Relaxed structures from a DFT study of gaseous ReOF3; name: trifluorooxorhenium

They can include metastable forms and fragments. An ion may have rearranged or come apart. Learned potentials proposed many of the starting structures.

The neutral form of ReOF3 (3 F, 1 O and 1 Re atoms, triplet), relaxed in ωB97X-D3(BJ):
5
pbc="F F F"
Re -0.166 0.091 -0.084
O -0.33 1.427 -1.055
F -0.642 0.519 1.665
F 1.448 -0.581 0.587
F -0.31 -1.456 -1.112

The cation of ReOF3 (3 F, 1 O and 1 Re atoms, charge +1, doublet), relaxed in ωB97X-D3(BJ):
5
pbc="F F F"
Re -0.055 -0.003 -0.143
O -0.064 1.431 -0.923
F -0.813 0.273 1.468
F 1.598 -0.215 0.543
F -0.666 -1.487 -0.945

The anion of ReOF3 (3 F, 1 O and 1 Re atoms, charge -1, doublet), relaxed in ωB97X-D3(BJ):
5
pbc="F F F"
Re 0.07 0.024 -0.117
O 0.901 0.35 -1.545
F -0.889 -0.334 1.515
F 1.315 0.879 1.068
F -1.397 -0.919 -0.922
